Relaxed structures from a DFT study of Sb substituting for Si at the (101) twin boundary in MnP-type NiSi

They can include metastable forms and reference structures, such as a clean host or a free molecule. Learned potentials proposed many of the starting structures, and made any amorphous part.

A periodic cell (Ni48SbSi47), relaxed in r2SCAN:
96
Lattice="10.2221 0 0 0 10.034 0 0 0 11.1379" pbc="T T T"
Si 0.912 4.206 0.447
Si 0.912 7.501 0.447
Sb 0.953 0.837 0.518
Si 6.023 0.837 0.464
Si 6.022 4.187 0.46
Si 6.022 7.521 0.461
Ni 7.62 5.854 1.047
Ni 7.615 2.512 1.062
Ni 2.588 2.619 1.086
Ni 2.523 5.854 1.053
Ni 2.588 9.09 1.085
Ni 7.616 9.196 1.062
Ni 5.085 2.511 1.734
Ni 5.082 5.853 1.735
Ni 10.179 5.853 1.733
Ni 5.085 9.195 1.734
Ni 10.13 2.628 1.792
Ni 10.131 9.078 1.791
Si 3.489 0.837 2.32
Si 8.563 0.837 2.342
Si 8.548 4.208 2.341
Si 8.548 7.499 2.34
Si 3.491 4.224 2.362
Si 3.491 7.484 2.362
Si 1.639 2.537 3.27
Si 6.75 2.509 3.264
Si 1.64 5.853 3.256
Si 6.752 5.853 3.258
Si 1.639 9.17 3.27
Si 6.75 9.197 3.264
Ni 0.036 0.837 3.837
Ni 5.153 0.837 3.842
Ni 0.031 4.204 3.849
Ni 5.164 4.189 3.849
Ni 0.03 7.504 3.849
Ni 5.164 7.519 3.849
Ni 2.588 0.836 4.503
Ni 7.707 0.836 4.527
Ni 2.601 4.192 4.535
Ni 7.703 4.184 4.527
Ni 2.601 7.514 4.534
Ni 7.704 7.523 4.527
Si 4.203 2.51 5.097
Si 9.308 2.513 5.101
Si 4.201 5.854 5.118
Si 9.304 5.853 5.122
Si 4.203 9.197 5.097
Si 9.309 9.194 5.101
Si 0.915 0.837 6.03
Si 6.023 0.837 6.035
Si 0.908 4.189 6.035
Si 6.024 4.185 6.04
Si 0.908 7.519 6.035
Si 6.024 7.522 6.04
Ni 2.516 2.52 6.596
Ni 7.623 2.514 6.615
Ni 2.514 5.854 6.625
Ni 7.622 5.854 6.619
Ni 2.516 9.188 6.596
Ni 7.623 9.194 6.615
Ni 5.075 2.513 7.295
Ni 10.177 2.51 7.291
Ni 5.063 5.853 7.303
Ni 10.183 5.853 7.309
Ni 5.076 9.193 7.294
Ni 10.177 9.196 7.29
Si 3.497 0.837 7.827
Si 8.556 0.837 7.864
Si 3.468 4.182 7.883
Si 8.58 4.183 7.882
Si 3.468 7.526 7.883
Si 8.579 7.524 7.882
Si 1.652 2.51 8.777
Si 6.752 2.52 8.814
Si 1.645 5.854 8.819
Si 6.746 5.853 8.795
Si 1.652 9.196 8.776
Si 6.752 9.187 8.813
Ni 0.001 0.838 9.345
Ni 5.168 0.837 9.397
Ni 0.043 4.177 9.395
Ni 5.151 4.19 9.395
Ni 0.043 7.532 9.395
Ni 5.152 7.518 9.396
Ni 2.685 0.835 9.975
Ni 7.697 0.836 10.079
Ni 2.601 4.177 10.078
Ni 7.692 4.21 10.078
Ni 2.601 7.529 10.078
Ni 7.692 7.496 10.078
Si 9.234 2.555 10.63
Si 9.234 9.152 10.631
Si 4.226 2.523 10.663
Si 4.199 5.853 10.67
Si 9.312 5.854 10.668
Si 4.226 9.184 10.663

A periodic cell (Ni112SbSi111), relaxed in r2SCAN with the first 40 atoms held:
224
Lattice="6.6893 7.5588 0 -6.6893 7.5588 0 0 0 26.6576" pbc="T T T"
Si -4.18 5.128 0.208
Si 2.509 5.129 0.208
Si -0.836 4.463 0.3
Ni -2.244 6.385 0.345
Ni 0.572 6.385 0.345
Ni 4.445 6.385 0.345
Si -0.836 12.023 0.3
Ni 0.572 13.943 0.345
Ni -2.636 4.137 1.7
Ni 0.964 4.137 1.699
Ni -2.636 11.696 1.7
Ni 0.964 11.696 1.699
Si 0.841 1.821 1.822
Ni -4.182 7.773 1.778
Ni 2.507 7.773 1.778
Si -2.514 9.378 1.822
Si 0.841 9.38 1.822
Si 4.175 9.378 1.822
Ni -0.835 7.816 1.908
Ni 5.854 7.816 1.908
Ni -0.835 4.036 24.75
Ni -0.835 11.595 24.75
Si -2.514 5.599 24.836
Si 0.841 5.6 24.835
Si 4.175 5.599 24.836
Si 0.841 13.159 24.835
Ni 2.507 3.994 24.88
Ni 2.507 11.553 24.88
Ni -5.725 7.917 24.958
Ni -2.636 7.916 24.958
Ni 0.964 7.916 24.958
Ni 4.053 7.916 24.958
Ni -2.244 2.605 26.313
Ni 0.572 2.605 26.313
Ni -2.244 10.165 26.313
Ni 0.572 10.164 26.313
Si -0.836 8.243 26.357
Si 5.853 8.243 26.357
Si -4.18 8.908 26.449
Si 2.509 8.908 26.449
Si -2.507 6.305 2.579
Si 0.833 6.303 2.581
Si 4.183 6.304 2.583
Si 0.83 13.862 2.582
Si -0.836 4.37 3.183
Si -0.836 11.929 3.19
Si 2.508 4.407 3.312
Si 2.507 11.966 3.307
Si -4.182 8.867 3.819
Si 2.507 8.864 3.823
Si -0.836 1.306 3.88
Si -0.837 8.867 3.876
Ni -2.505 2.868 4.015
Ni 0.83 2.87 4.019
Ni -2.505 10.431 4.019
Ni 0.83 10.428 4.019
Ni -4.182 6.614 4.123
Ni -0.837 6.578 4.129
Ni 2.506 6.612 4.129
Ni -0.837 14.135 4.135
Ni -5.842 8.222 5.447
Ni -2.514 8.223 5.439
Ni 0.837 8.222 5.447
Ni 4.176 8.215 5.442
Ni -0.837 4.367 5.484
Ni 2.508 4.376 5.539
Ni -0.833 11.934 5.497
Ni 2.511 11.924 5.528
Si -2.507 5.952 5.66
Si 0.831 5.957 5.675
Si 4.183 5.954 5.678
Si 0.841 13.516 5.675
Si -2.506 2.856 6.279
Si 0.833 2.869 6.286
Si -2.507 10.429 6.285
Si 0.832 10.428 6.287
Si -4.177 8.513 7.011
Si -0.841 8.507 7.006
Si 2.505 8.495 7.012
Si 5.857 8.489 7.007
Si -4.175 5.401 7.622
Si -0.845 5.394 7.607
Si 2.504 5.42 7.645
Si -0.834 12.971 7.632
Ni -0.843 3.134 7.848
Ni -5.839 6.993 7.789
Ni -2.51 6.993 7.757
Ni 0.816 6.993 7.788
Ni 4.181 6.991 7.783
Ni 2.511 3.156 7.859
Ni -0.842 10.711 7.854
Ni 2.514 10.695 7.853
Ni -2.505 4.744 9.171
Ni 0.816 4.778 9.162
Ni 4.182 4.782 9.207
Ni 0.854 12.336 9.162
Ni -0.822 0.937 9.269
Ni -4.159 8.511 9.273
Ni -0.859 8.511 9.273
Ni 2.497 8.497 9.269
Si 0.841 2.497 9.428
Si 0.83 10.055 9.428
Si 4.182 10.039 9.466
Si -2.509 10.09 9.483
Si -2.508 6.95 9.98
Si 4.182 6.997 10.03
Si -5.771 6.988 10.064
Si 0.752 6.99 10.063
Si -4.174 5.058 10.732
Si -0.842 5.06 10.733
Si 2.464 5.071 10.73
Si -0.791 12.631 10.73
Ni 0.829 3.548 11.406
Ni 0.841 11.106 11.405
Si -0.827 1.994 11.488
Ni -2.509 3.58 11.484
Ni 2.442 7.271 11.519
Ni 5.919 7.27 11.522
Si -4.172 9.553 11.509
Si -0.849 9.553 11.509
Si 2.497 9.554 11.488
Ni -2.51 11.169 11.52
Ni -4.022 7.236 11.615
Ni -0.995 7.237 11.616
Ni -0.63 4.947 12.98
Ni 2.161 4.951 12.997
Si -5.787 6.885 13.047
Si 0.771 6.887 13.046
Ni -0.491 12.509 12.997
Ni 2.304 12.506 12.98
Si -2.509 6.322 13.148
Sb 4.18 6.464 13.063
Si -2.508 10.116 13.532
Si 4.181 10.18 13.507
Si 0.827 3.068 13.607
Si 0.847 10.626 13.607
Ni -0.622 1.19 13.67
Ni -4.384 8.744 13.684
Ni -0.633 8.744 13.684
Ni 2.296 8.749 13.67
Ni -0.949 3.423 15.046
Ni -0.932 10.981 15.049
Ni 2.622 10.981 15.047
Ni 2.605 3.422 15.051
Si -4.171 5.737 15.158
Si -0.848 5.736 15.158
Si 2.468 5.709 15.243
Ni -5.846 7.311 15.243
Ni -2.509 7.348 15.159
Ni 0.827 7.311 15.243
Si -0.798 13.267 15.243
Ni 4.18 7.321 15.298
Si -0.831 1.256 15.927
Si -4.184 8.821 15.93
Si -0.832 8.822 15.93
Si 2.504 8.815 15.928
Si 0.824 3.178 16.551
Si 0.847 10.737 16.551
Si -2.507 3.15 16.654
Si -2.507 10.726 16.651
Si -2.508 6.255 17.184
Si 0.827 6.258 17.231
Si 0.844 13.817 17.231
Si 4.181 6.215 17.252
Ni -0.835 4.69 17.372
Ni 2.482 4.669 17.399
Ni -0.809 12.228 17.4
Ni 2.508 12.249 17.371
Ni 0.837 0.979 17.486
Ni -2.507 8.514 17.479
Ni 0.834 8.538 17.486
Ni 4.183 8.511 17.502
Ni -4.174 6.906 18.8
Ni -0.844 6.903 18.804
Ni 2.503 6.9 18.814
Ni 5.857 6.896 18.818
Ni -2.509 3.189 18.884
Ni 0.827 3.189 18.854
Ni 0.84 10.748 18.854
Ni -2.509 10.753 18.884
Si -0.835 1.6 19.039
Si -4.183 9.173 19.022
Si -0.837 9.165 19.036
Si 2.505 9.166 19.025
Si -0.838 4.696 19.642
Si 2.509 12.261 19.637
Si 2.498 4.697 19.656
Si -0.826 12.25 19.661
Si -5.849 6.629 20.375
Si -2.506 6.626 20.374
Si 0.825 6.629 20.375
Si 4.183 6.625 20.375
Si 0.834 2.165 20.977
Si -2.507 9.719 20.988
Si 0.838 9.723 20.977
Si 4.183 9.716 20.99
Ni -4.18 8.138 21.124
Ni 2.508 8.134 21.126
Ni -2.514 4.424 21.212
Ni 0.833 4.426 21.215
Ni -0.836 8.139 21.167
Ni 5.856 8.135 21.169
Ni -2.514 11.984 21.216
Ni 0.851 11.985 21.215
Ni -0.837 2.79 22.525
Ni -4.184 10.387 22.529
Ni -0.835 10.351 22.524
Ni 2.508 10.384 22.531
Ni -5.856 6.643 22.64
Ni -2.505 6.643 22.638
Ni 0.828 6.642 22.64
Ni 4.185 6.641 22.64
Si -4.179 5.079 22.836
Si -0.84 5.079 22.779
Si 2.505 5.081 22.834
Si -0.834 12.639 22.778
Si -4.181 8.183 23.348
Si 2.507 8.18 23.349
Si -0.837 8.146 23.471
Si 5.853 8.145 23.472
Si 0.832 2.522 24.076
Si -2.506 10.083 24.076
Si 0.833 10.081 24.076
Si 4.183 10.081 24.077

A periodic cell (Ni112SbSi111), relaxed in r2SCAN with the first 40 atoms held:
224
Lattice="6.6893 7.5588 0 -6.6893 7.5588 0 0 0 26.6576" pbc="T T T"
Si -4.18 5.128 0.208
Si 2.509 5.129 0.208
Si -0.836 4.463 0.3
Ni -2.244 6.385 0.345
Ni 0.572 6.385 0.345
Ni 4.445 6.385 0.345
Si -0.836 12.023 0.3
Ni 0.572 13.943 0.345
Ni -2.636 4.137 1.7
Ni 0.964 4.137 1.699
Ni -2.636 11.696 1.7
Ni 0.964 11.696 1.699
Si 0.841 1.821 1.822
Ni -4.182 7.773 1.778
Ni 2.507 7.773 1.778
Si -2.514 9.378 1.822
Si 0.841 9.38 1.822
Si 4.175 9.378 1.822
Ni -0.835 7.816 1.908
Ni 5.854 7.816 1.908
Ni -0.835 4.036 24.75
Ni -0.835 11.595 24.75
Si -2.514 5.599 24.836
Si 0.841 5.6 24.835
Si 4.175 5.599 24.836
Si 0.841 13.159 24.835
Ni 2.507 3.994 24.88
Ni 2.507 11.553 24.88
Ni -5.725 7.917 24.958
Ni -2.636 7.916 24.958
Ni 0.964 7.916 24.958
Ni 4.053 7.916 24.958
Ni -2.244 2.605 26.313
Ni 0.572 2.605 26.313
Ni -2.244 10.165 26.313
Ni 0.572 10.164 26.313
Si -0.836 8.243 26.357
Si 5.853 8.243 26.357
Si -4.18 8.908 26.449
Si 2.509 8.908 26.449
Si -2.506 6.305 2.581
Si 0.832 6.303 2.583
Si 4.181 6.304 2.581
Si 0.832 13.863 2.58
Si -0.837 4.37 3.19
Si -0.837 11.929 3.183
Si 2.508 4.407 3.312
Si 2.509 11.965 3.306
Si -4.182 8.867 3.819
Si 2.508 8.864 3.823
Si -0.837 1.308 3.876
Si -0.838 8.864 3.88
Ni -2.505 2.869 4.019
Ni 0.83 2.872 4.019
Ni -2.506 10.428 4.019
Ni 0.83 10.427 4.015
Ni -4.182 6.614 4.123
Ni -0.839 6.576 4.134
Ni 2.508 6.612 4.129
Ni -0.838 14.136 4.129
Ni -5.847 8.222 5.439
Ni -2.52 8.221 5.446
Ni 0.841 8.215 5.443
Ni 4.179 8.221 5.446
Ni -0.837 4.375 5.497
Ni 2.51 4.375 5.538
Ni -0.834 11.925 5.484
Ni 2.507 11.923 5.527
Si -2.512 5.956 5.674
Si 0.835 5.954 5.678
Si 4.187 5.956 5.674
Si 0.836 13.511 5.66
Si -2.506 2.868 6.287
Si 0.832 2.87 6.284
Si -2.507 10.428 6.287
Si 0.832 10.414 6.279
Si -0.833 0.947 7.005
Si -4.185 8.512 7.011
Si -0.841 8.488 7.007
Si 2.511 8.494 7.012
Si -4.19 5.4 7.621
Si -0.842 5.412 7.632
Si 2.51 5.419 7.645
Si -0.831 12.951 7.608
Ni -5.857 6.991 7.757
Ni -2.527 6.992 7.788
Ni 0.833 6.99 7.784
Ni 4.197 6.992 7.788
Ni -0.831 10.692 7.848
Ni -0.833 3.152 7.854
Ni 2.502 3.155 7.859
Ni 2.501 10.694 7.852
Ni -2.526 4.776 9.161
Ni 0.834 4.782 9.207
Ni 4.201 4.776 9.161
Ni 0.835 12.301 9.17
Ni -0.815 0.95 9.272
Ni -4.204 8.51 9.273
Ni -0.85 8.495 9.269
Ni 2.522 8.495 9.269
Si -2.515 10.054 9.428
Si 4.187 10.054 9.428
Si 0.834 2.53 9.482
Si 0.835 10.037 9.464
Si -5.855 6.949 9.981
Si 0.835 6.997 10.031
Si -2.593 6.988 10.062
Si 4.264 6.987 10.062
Si -4.187 5.057 10.732
Si -0.881 5.071 10.73
Si 2.553 5.07 10.73
Si -0.83 12.616 10.732
Ni -2.515 3.547 11.406
Ni -2.505 11.106 11.406
Si -0.827 1.992 11.509
Ni 0.833 3.609 11.518
Ni -0.906 7.269 11.521
Ni 2.576 7.269 11.52
Si -4.195 9.553 11.51
Si -0.849 9.552 11.488
Si 2.517 9.552 11.489
Ni 0.834 11.136 11.481
Ni -4.339 7.236 11.614
Ni 6.009 7.235 11.615
Ni -3.979 4.945 12.979
Ni 2.85 4.948 12.996
Ni -1.18 4.95 12.997
Si -2.576 6.883 13.049
Si 4.246 6.881 13.049
Ni -1.038 12.504 12.98
Sb 0.835 6.472 13.063
Si 0.836 13.886 13.149
Si 0.836 2.562 13.532
Si 0.837 10.187 13.506
Si -2.52 3.065 13.606
Si -2.499 10.624 13.606
Ni -1.038 1.183 13.684
Ni -3.981 8.742 13.684
Ni -1.046 8.748 13.67
Ni 2.719 8.747 13.671
Ni -0.743 3.42 15.05
Ni -0.726 10.98 15.047
Ni 2.397 10.98 15.048
Ni 2.414 3.42 15.05
Si -4.192 5.737 15.157
Si -0.876 5.707 15.244
Si 2.545 5.707 15.242
Ni -5.856 7.346 15.162
Ni -2.516 7.31 15.244
Ni 4.187 7.31 15.244
Si -0.828 13.294 15.158
Ni 0.834 7.319 15.301
Si -0.841 1.262 15.93
Si -4.177 8.82 15.931
Si -0.841 8.815 15.928
Si 2.513 8.814 15.929
Si -2.52 3.177 16.553
Si -2.497 10.736 16.553
Si 0.835 3.165 16.65
Si 0.835 10.708 16.654
Si -2.517 6.256 17.231
Si 4.189 6.256 17.231
Si 0.835 13.812 17.184
Si 0.835 6.213 17.253
Ni -0.863 4.667 17.4
Ni 2.535 4.667 17.4
Ni -0.838 12.247 17.372
Ni 2.509 12.248 17.372
Ni 0.834 0.954 17.479
Ni -2.509 8.537 17.486
Ni 0.834 8.51 17.503
Ni 4.184 8.537 17.486
Ni -4.19 6.905 18.8
Ni -0.842 6.896 18.819
Ni 2.512 6.898 18.814
Ni 5.859 6.902 18.805
Ni -2.516 3.187 18.854
Ni 0.833 3.193 18.884
Ni -2.504 10.746 18.854
Ni 0.833 10.746 18.885
Si -0.838 1.605 19.035
Si -4.183 9.172 19.022
Si -0.841 9.158 19.039
Si 2.51 9.165 19.026
Si -0.836 12.253 19.642
Si 2.507 12.26 19.637
Si -0.847 4.69 19.661
Si 2.518 4.695 19.657
Si -5.857 6.625 20.374
Si -2.515 6.629 20.375
Si 0.833 6.623 20.375
Si 4.191 6.628 20.375
Si 0.835 2.16 20.988
Si -2.505 9.722 20.978
Si 0.836 9.715 20.99
Si 4.18 9.722 20.978
Ni -4.182 8.137 21.124
Ni 2.51 8.133 21.126
Ni -2.524 4.425 21.215
Ni 0.841 4.424 21.217
Ni -0.837 8.134 21.169
Ni 5.854 8.138 21.167
Ni -2.505 11.983 21.215
Ni 0.842 11.982 21.213
Ni -0.84 2.791 22.524
Ni -0.838 10.347 22.525
Ni -4.18 10.387 22.53
Ni 2.507 10.384 22.531
Ni -5.859 6.643 22.638
Ni -2.508 6.642 22.64
Ni 0.831 6.641 22.639
Ni 4.187 6.642 22.64
Si -4.185 5.078 22.836
Si -0.84 5.08 22.778
Si 2.51 5.08 22.834
Si -0.834 12.637 22.779
Si -4.181 8.183 23.348
Si 2.509 8.18 23.349
Si -0.837 8.144 23.472
Si 5.852 8.146 23.472
Si 0.832 2.523 24.075
Si -2.506 10.082 24.076
Si 0.832 10.08 24.076
Si 4.182 10.082 24.077

A periodic cell (Ni112SbSi111), relaxed in r2SCAN with the first 40 atoms held:
224
Lattice="6.6893 7.5588 0 -6.6893 7.5588 0 0 0 26.6576" pbc="T T T"
Si -4.18 5.128 0.208
Si 2.509 5.129 0.208
Si -0.836 4.463 0.3
Ni -2.244 6.385 0.345
Ni 0.572 6.385 0.345
Ni 4.445 6.385 0.345
Si -0.836 12.023 0.3
Ni 0.572 13.943 0.345
Ni -2.636 4.137 1.7
Ni 0.964 4.137 1.699
Ni -2.636 11.696 1.7
Ni 0.964 11.696 1.699
Si 0.841 1.821 1.822
Ni -4.182 7.773 1.778
Ni 2.507 7.773 1.778
Si -2.514 9.378 1.822
Si 0.841 9.38 1.822
Si 4.175 9.378 1.822
Ni -0.835 7.816 1.908
Ni 5.854 7.816 1.908
Ni -0.835 4.036 24.75
Ni -0.835 11.595 24.75
Si -2.514 5.599 24.836
Si 0.841 5.6 24.835
Si 4.175 5.599 24.836
Si 0.841 13.159 24.835
Ni 2.507 3.994 24.88
Ni 2.507 11.553 24.88
Ni -5.725 7.917 24.958
Ni -2.636 7.916 24.958
Ni 0.964 7.916 24.958
Ni 4.053 7.916 24.958
Ni -2.244 2.605 26.313
Ni 0.572 2.605 26.313
Ni -2.244 10.165 26.313
Ni 0.572 10.164 26.313
Si -0.836 8.243 26.357
Si 5.853 8.243 26.357
Si -4.18 8.908 26.449
Si 2.509 8.908 26.449
Si -2.506 6.305 2.582
Si 0.833 6.301 2.582
Si 4.181 6.303 2.582
Si 0.83 13.862 2.583
Si -0.837 4.368 3.187
Si -0.837 11.927 3.188
Si 2.507 4.401 3.314
Si 2.507 11.967 3.307
Si -4.183 8.864 3.822
Si 2.507 8.858 3.823
Si -0.843 1.304 3.877
Si -0.832 8.863 3.877
Ni -2.51 2.866 4.017
Ni 0.827 2.866 4.018
Ni -2.503 10.424 4.02
Ni 0.834 10.425 4.017
Ni -4.184 6.613 4.127
Ni -0.834 6.573 4.134
Ni 2.506 6.606 4.131
Ni -0.841 14.132 4.134
Ni -5.861 8.215 5.442
Ni -2.504 8.213 5.44
Ni 0.845 8.21 5.45
Ni 4.171 8.206 5.447
Ni -0.84 4.365 5.492
Ni 2.507 4.364 5.542
Ni -0.831 11.923 5.492
Ni 2.508 11.922 5.53
Si -2.509 5.946 5.666
Si 0.833 5.95 5.688
Si 4.183 5.943 5.678
Si 0.835 13.511 5.678
Si 0.82 2.862 6.286
Si -2.498 10.416 6.284
Si 0.845 10.412 6.28
Si 4.168 10.406 6.277
Si -4.187 8.496 6.976
Si -0.829 8.481 7.013
Si 2.506 8.48 7.029
Si 5.849 8.481 7.015
Si -4.185 5.394 7.631
Si -0.845 5.396 7.623
Si 2.505 5.405 7.644
Si -0.834 12.951 7.624
Ni -0.869 3.135 7.841
Ni -5.856 6.976 7.801
Ni -2.517 6.982 7.764
Ni 0.829 6.978 7.821
Ni 4.183 6.976 7.791
Ni -0.816 10.692 7.843
Ni 2.508 3.141 7.851
Ni 2.51 10.685 7.863
Ni -2.513 4.722 9.176
Ni 0.83 4.787 9.185
Ni 4.183 4.754 9.192
Ni -4.196 8.467 9.208
Ni 0.84 12.308 9.17
Ni -0.84 8.47 9.286
Ni 2.505 8.473 9.296
Ni 5.866 8.47 9.288
Si 0.788 2.515 9.367
Si 0.835 10.027 9.443
Si -2.466 10.063 9.401
Si 4.18 10.027 9.482
Si -2.524 6.926 9.988
Si 4.188 6.956 10.03
Si -5.841 6.943 10.098
Si 0.822 6.986 10.131
Si -4.184 4.986 10.732
Si -0.865 5.071 10.735
Si -0.802 12.626 10.732
Si 2.5 5.056 10.75
Ni 0.731 3.581 11.408
Ni 0.832 11.077 11.424
Si -0.868 1.944 11.505
Ni -2.504 3.55 11.53
Sb -4.177 9.504 11.529
Si -0.826 9.512 11.505
Si 2.51 9.517 11.509
Ni -2.41 11.187 11.526
Ni -4.061 7.076 11.639
Ni -0.987 7.214 11.628
Ni 2.609 7.21 11.627
Ni 5.771 7.205 11.63
Ni -0.62 4.975 12.998
Ni 2.248 4.967 12.991
Si 0.814 6.883 13.035
Ni -0.607 12.5 12.992
Ni 2.278 12.485 12.997
Si 4.178 6.277 13.12
Si -5.852 6.828 13.095
Si -2.514 6.276 13.179
Si 4.18 10.023 13.536
Si -2.442 10.191 13.614
Si 0.853 10.643 13.63
Ni -0.577 1.175 13.686
Si 0.803 3.127 13.659
Ni -0.602 8.747 13.69
Ni 2.264 8.726 13.681
Ni -4.395 8.707 13.807
Ni -0.985 3.433 15.046
Ni 2.644 10.984 15.045
Ni 2.599 3.438 15.064
Ni 4.183 7.344 15.128
Ni -0.892 11.009 15.081
Si -4.177 5.743 15.167
Si -0.851 5.748 15.175
Si 2.509 5.748 15.166
Ni 0.831 7.308 15.242
Ni -2.514 7.356 15.167
Si -0.828 13.313 15.162
Ni -5.849 7.313 15.278
Si -0.839 1.262 15.926
Si -0.821 8.829 15.933
Si 2.508 8.813 15.923
Si -4.18 8.838 15.997
Si 0.812 3.201 16.549
Si 0.869 10.751 16.561
Si -2.513 3.157 16.669
Si -2.496 10.736 16.652
Si -2.506 6.269 17.193
Si 0.834 6.26 17.222
Si 4.185 6.255 17.171
Si 0.84 13.822 17.244
Ni -0.838 4.7 17.378
Ni 2.503 4.699 17.368
Ni -0.821 12.259 17.378
Ni 2.512 12.262 17.383
Ni 0.818 0.993 17.497
Ni -2.487 8.526 17.492
Ni 0.843 8.544 17.485
Ni 4.181 8.509 17.477
Ni -4.175 6.918 18.804
Ni -0.833 6.911 18.806
Ni 2.515 6.908 18.795
Ni 5.842 6.908 18.805
Ni -2.511 3.202 18.892
Ni 0.828 3.2 18.85
Ni -2.504 10.76 18.885
Ni 0.845 10.76 18.854
Si -0.845 1.611 19.043
Si -4.183 9.184 19.021
Si -0.825 9.175 19.041
Si 2.51 9.173 19.025
Si -0.833 4.707 19.647
Si 2.507 4.706 19.635
Si -0.832 12.262 19.645
Si 2.508 12.275 19.646
Si -5.859 6.641 20.369
Si -2.502 6.637 20.373
Si 0.838 6.636 20.369
Si 4.181 6.629 20.373
Si 0.835 2.171 20.977
Si -2.505 9.723 20.988
Si 0.84 9.732 20.979
Si 4.182 9.725 20.991
Ni -4.18 8.144 21.122
Ni 2.51 8.14 21.125
Ni -2.512 4.433 21.215
Ni 0.844 4.433 21.209
Ni -0.83 8.144 21.166
Ni 5.853 8.142 21.168
Ni -2.514 11.988 21.212
Ni 0.843 11.994 21.21
Ni -0.836 2.795 22.525
Ni -4.183 10.388 22.529
Ni -0.835 10.353 22.524
Ni 2.508 10.39 22.532
Ni -5.86 6.646 22.637
Ni -2.503 6.646 22.638
Ni 0.833 6.645 22.637
Ni 4.184 6.644 22.638
Si -4.181 5.084 22.835
Si -0.835 5.083 22.778
Si 2.508 5.081 22.834
Si -0.837 12.641 22.778
Si -4.182 8.183 23.347
Si 2.508 8.184 23.349
Si -0.835 8.147 23.47
Si 5.853 8.147 23.471
Si 0.833 2.523 24.075
Si -2.506 10.082 24.075
Si 0.832 10.082 24.076
Si 4.184 10.083 24.076
